Relaxed crystal structures

Fe5Pt3N (I-4m2), relaxed in r2SCAN:
{"group": "I-4m2", "cell": {"a": 3.815, "c": 15.563}, "sites": [["N", "2a", 0, 0, 0], ["Fe", "4f", 0, 0.5, 0.0008], ["Fe", "4e", 0, 0, 0.1308], ["Pt", "4e", 0, 0, 0.3778], ["Fe", "2c", 0, 0.5, 0.25], ["Pt", "2d", 0, 0.5, 0.75]]}
